Relaxed point defects in ZnBeTe2 (R3m)

Each is one defect in a periodic cell, named by the atoms that it adds and removes. Nearby atoms may have rearranged, and its site needn't be the most stable one. Unless it was free, the lattice is the bulk crystal's, which may come from another functional.

One interstitial H atom (Be12HTe24Zn12, charge +1), relaxed in r2SCAN+rVV10:
49
Lattice="-8.2905 2.3933 -6.7915 -2.0726 -8.3764 -6.7915 -10.3631 1.1966 6.7915" pbc="T T T"
Te -10.393 -5.959 -10.92
Be -10.398 -3.564 -10.177
Te -14.522 -3.509 -7.777
Te -4.203 -7.152 -7.736
Te -10.372 -3.555 -7.75
Te -6.22 -3.551 -7.73
Te -8.29 0.026 -7.739
H -17.745 -4.785 -7.602
Zn -12.455 -4.753 -6.812
Zn -8.303 -4.753 -6.781
Zn -10.373 -1.171 -6.76
Zn -4.173 -4.767 -6.743
Zn -6.245 -1.173 -6.732
Zn -14.501 -1.137 -6.728
Zn -8.419 2.378 -6.724
Zn -16.203 -4.966 -6.578
Te -8.33 -4.755 -4.162
Te -12.498 -4.748 -4.189
Te -16.618 -4.757 -4.077
Te -4.177 -4.764 -4.137
Te -18.669 -1.172 -4.097
Te -14.522 -1.163 -4.122
Te -10.383 -1.174 -4.143
Te -6.239 -1.178 -4.13
Te -12.458 2.419 -4.144
Be -10.423 -5.932 -3.507
Be -14.525 -5.971 -3.373
Be -6.259 -5.961 -3.429
Be -12.442 -2.368 -3.403
Be -8.315 -2.367 -3.399
Be -4.168 -2.375 -3.382
Be -16.582 -2.339 -3.365
Be -14.515 1.243 -3.405
Be -10.39 1.214 -3.393
Be -6.268 1.2 -3.38
Te -10.566 -5.858 -1.04
Te -12.42 -2.444 -0.955
Te -4.146 -2.369 -0.951
Te -8.267 -2.347 -0.958
Te -14.494 1.152 -0.953
Te -10.39 1.219 -0.961
Te -6.246 1.23 -0.951
Zn -8.318 0.045 0.031
Zn -4.199 0.011 0.033
Zn -10.284 -3.478 0.12
Zn -12.398 -0.05 0.051
Te -12.46 0.015 2.661
Te -8.316 0.03 2.653
Be -10.38 -1.157 3.412

One interstitial H atom (Be12HTe24Zn12, charge -1), loosely relaxed in r2SCAN+rVV10:
49
Lattice="-8.2905 2.3933 -6.7915 -2.0726 -8.3764 -6.7915 -10.3631 1.1966 6.7915" pbc="T T T"
Te -10.367 -6.027 -10.986
Be -10.367 -3.695 -10.242
Te -4.139 -7.14 -7.791
Te -14.503 -3.562 -7.773
Te -10.361 -3.554 -7.77
Te -6.226 -3.523 -7.776
Te -8.307 0.027 -7.741
Zn -16.58 -4.765 -6.791
Zn -12.425 -4.755 -6.781
Zn -8.29 -4.751 -6.79
Zn -4.176 -4.748 -6.799
Zn -10.352 -1.158 -6.667
Zn -6.233 -1.147 -6.716
Te -4.123 -4.857 -4.191
Te -16.591 -4.743 -4.172
Te -12.415 -4.735 -4.165
Te -8.269 -4.707 -4.168
Te -18.692 -1.265 -4.216
Te -14.53 -1.142 -4.171
Te -12.411 2.432 -4.174
Te -10.4 -1.187 -4.084
Te -6.231 -1.174 -4.139
Be -10.293 -5.969 -3.455
Be -6.23 1.168 -3.459
Be -14.514 1.306 -3.455
Be -14.498 -5.893 -3.425
Be -6.221 -5.943 -3.418
Be -12.472 -2.356 -3.406
Be -16.591 -2.35 -3.42
Be -8.268 -2.296 -3.417
Be -10.359 1.22 -3.416
Be -3.284 -2.799 -3.131
H -2.102 -3.453 -2.688
Te -10.346 -5.942 -1.003
Te -12.452 -2.367 -0.97
Te -8.277 -2.322 -0.967
Te -14.528 1.232 -1.006
Te -10.318 1.237 -0.984
Te -6.205 1.247 -1.014
Te -4.125 -2.365 -0.908
Zn -12.432 0.053 -0.094
Zn -12.427 -7.141 -0.028
Zn -6.235 -3.562 -0.003
Zn -10.347 -3.548 -0.034
Zn -4.153 0.054 -0.012
Zn -8.235 0.061 0.08
Te -12.432 0.173 2.502
Te -8.252 0.066 2.643
Be -11.274 -1.62 3.656

One interstitial H atom (Be12HTe24Zn12, atomic moments summing to 0.6 μB), loosely relaxed in r2SCAN+rVV10:
49
Lattice="-8.2905 2.3933 -6.7915 -2.0726 -8.3764 -6.7915 -10.3631 1.1966 6.7915" pbc="T T T"
Te -10.442 -5.983 -10.989
Be -10.437 -3.589 -10.225
Te -4.233 -7.177 -7.817
Te -14.574 -3.57 -7.826
Te -10.424 -3.607 -7.793
Te -6.229 -3.582 -7.776
Te -8.352 -0.024 -7.807
Zn -12.522 -4.792 -6.843
Zn -8.324 -4.78 -6.836
Zn -16.683 -4.697 -6.821
Zn -10.426 -1.218 -6.817
H -17.19 -2.512 -6.329
Te -16.663 -4.785 -4.196
Te -12.524 -4.786 -4.229
Te -8.367 -4.786 -4.22
Te -4.209 -4.794 -4.2
Te -14.569 -1.205 -4.178
Te -10.429 -1.206 -4.202
Te -6.273 -1.195 -4.212
Te -12.505 2.394 -4.206
Te -18.726 -1.195 -4.146
Be -14.583 -5.988 -3.465
Be -10.451 -5.999 -3.546
Be -6.289 -5.978 -3.467
Be -8.343 -2.389 -3.474
Be -10.435 1.191 -3.452
Be -6.288 1.194 -3.456
Be -16.643 -2.395 -3.416
Be -12.485 -2.406 -3.418
Be -4.206 -2.398 -3.446
Be -14.567 1.194 -3.437
Te -10.535 -6.09 -1.122
Te -12.386 -2.458 -0.976
Te -8.307 -2.364 -1.045
Te -4.186 -2.39 -1.011
Te -14.546 1.226 -1.002
Te -10.448 1.195 -1.021
Te -6.291 1.203 -1.023
Zn -8.372 0.015 -0.052
Zn -10.233 -3.737 0.026
Zn -14.503 -3.591 -0.03
Zn -6.262 -3.578 -0.017
Zn -16.615 0.019 -0.04
Zn -12.51 -0.048 -0.045
Zn -4.231 -0.002 -0.034
Zn -0.156 -0.05 -0.01
Te -12.51 -0.004 2.585
Te -8.361 -0.024 2.564
Be -10.44 -1.185 3.341
